Relaxed structures: ScCuSTe

A uniaxial stress strained ScCuSTe along [001]. Positive strain is tensile. Indices refer to the conventional cell of the ordered crystal (Pmm2). The atoms and the rest of the lattice relaxed, so that the only stress is the imposed one.

ScCuSTe (Pmm2), relaxed in rSCAN (GPAW):
{"group": "Pmm2", "cell": {"a": 4.029, "b": 4.773, "c": 4.504}, "sites": [["Cu", "1a", 0, 0, 0.5601], ["S", "1c", 0.5, 0, 0.2969], ["Sc", "1d", 0.5, 0.5, 0.3964], ["Te", "1b", 0, 0.5, 0.8539]]}

ScCuSTe (Pmm2), -1% uniaxial strain along [001], relaxed in r2SCAN (VASP):
{"group": "Pmm2", "cell": {"a": 4.041, "b": 4.817, "c": 4.445}, "sites": [["Cu", "1a", 0, 0, 0.5605], ["S", "1c", 0.5, 0, 0.3008], ["Sc", "1d", 0.5, 0.5, 0.3895], ["Te", "1b", 0, 0.5, 0.8565]]}

ScCuSTe (Pmm2), -1% uniaxial strain along [001], relaxed in PBEsol (VASP):
{"group": "Pmm2", "cell": {"a": 3.949, "b": 4.735, "c": 4.401}, "sites": [["Cu", "1a", 0, 0, 0.559], ["S", "1c", 0.5, 0, 0.2879], ["Sc", "1d", 0.5, 0.5, 0.3948], ["Te", "1b", 0, 0.5, 0.8656]]}

ScCuSTe (Pmm2), -1% uniaxial strain along [001], relaxed in rSCAN (GPAW):
{"group": "Pmm2", "cell": {"a": 4.041, "b": 4.788, "c": 4.453}, "sites": [["Cu", "1a", 0, 0, 0.5604], ["S", "1c", 0.5, 0, 0.2977], ["Sc", "1d", 0.5, 0.5, 0.3934], ["Te", "1b", 0, 0.5, 0.8558]]}

ScCuSTe (Pmm2), -2% uniaxial strain along [001], relaxed in r2SCAN (VASP):
{"group": "Pmm2", "cell": {"a": 4.053, "b": 4.829, "c": 4.4}, "sites": [["Cu", "1a", 0, 0, 0.5602], ["S", "1c", 0.5, 0, 0.3018], ["Sc", "1d", 0.5, 0.5, 0.3874], ["Te", "1b", 0, 0.5, 0.858]]}

ScCuSTe (Pmm2), -2% uniaxial strain along [001], relaxed in PBEsol (VASP):
{"group": "Pmm2", "cell": {"a": 3.965, "b": 4.744, "c": 4.356}, "sites": [["Cu", "1a", 0, 0, 0.5585], ["S", "1c", 0.5, 0, 0.2881], ["Sc", "1d", 0.5, 0.5, 0.3938], ["Te", "1b", 0, 0.5, 0.8668]]}

ScCuSTe (Pmm2), -2% uniaxial strain along [001], relaxed in rSCAN (GPAW):
{"group": "Pmm2", "cell": {"a": 4.051, "b": 4.803, "c": 4.408}, "sites": [["Cu", "1a", 0, 0, 0.5608], ["S", "1c", 0.5, 0, 0.2991], ["Sc", "1d", 0.5, 0.5, 0.3902], ["Te", "1b", 0, 0.5, 0.8573]]}

ScCuSTe (Pmm2), -3% uniaxial strain along [001], relaxed in r2SCAN (VASP):
{"group": "Pmm2", "cell": {"a": 4.067, "b": 4.842, "c": 4.356}, "sites": [["Cu", "1a", 0, 0, 0.5599], ["S", "1c", 0.5, 0, 0.3028], ["Sc", "1d", 0.5, 0.5, 0.3854], ["Te", "1b", 0, 0.5, 0.8592]]}

ScCuSTe (Pmm2), -3% uniaxial strain along [001], relaxed in PBEsol (VASP):
{"group": "Pmm2", "cell": {"a": 3.983, "b": 4.753, "c": 4.312}, "sites": [["Cu", "1a", 0, 0, 0.5578], ["S", "1c", 0.5, 0, 0.2883], ["Sc", "1d", 0.5, 0.5, 0.3932], ["Te", "1b", 0, 0.5, 0.868]]}

ScCuSTe (Pmm2), -3% uniaxial strain along [001], relaxed in rSCAN (GPAW):
{"group": "Pmm2", "cell": {"a": 4.064, "b": 4.816, "c": 4.363}, "sites": [["Cu", "1a", 0, 0, 0.5608], ["S", "1c", 0.5, 0, 0.3002], ["Sc", "1d", 0.5, 0.5, 0.3876], ["Te", "1b", 0, 0.5, 0.8586]]}

ScCuSTe (Pmm2), -3% uniaxial strain along [001], other dimensions held, relaxed in r2SCAN (VASP):
{"group": "Pmm2", "cell": {"a": 4.029, "b": 4.803, "c": 4.356}, "sites": [["Cu", "1a", 0, 0, 0.5609], ["S", "1c", 0.5, 0, 0.2976], ["Sc", "1d", 0.5, 0.5, 0.3878], ["Te", "1b", 0, 0.5, 0.861]]}

ScCuSTe (Pmm2), -3% uniaxial strain along [001], other dimensions held, relaxed in PBEsol (VASP):
{"group": "Pmm2", "cell": {"a": 3.934, "b": 4.726, "c": 4.312}, "sites": [["Cu", "1a", 0, 0, 0.5598], ["S", "1c", 0.5, 0, 0.284], ["Sc", "1d", 0.5, 0.5, 0.394], ["Te", "1b", 0, 0.5, 0.8696]]}

ScCuSTe (Pmm2), -3% uniaxial strain along [001], other dimensions held, relaxed in rSCAN (GPAW):
{"group": "Pmm2", "cell": {"a": 4.029, "b": 4.779, "c": 4.363}, "sites": [["Cu", "1a", 0, 0, 0.5617], ["S", "1c", 0.5, 0, 0.2955], ["Sc", "1d", 0.5, 0.5, 0.39], ["Te", "1b", 0, 0.5, 0.8602]]}
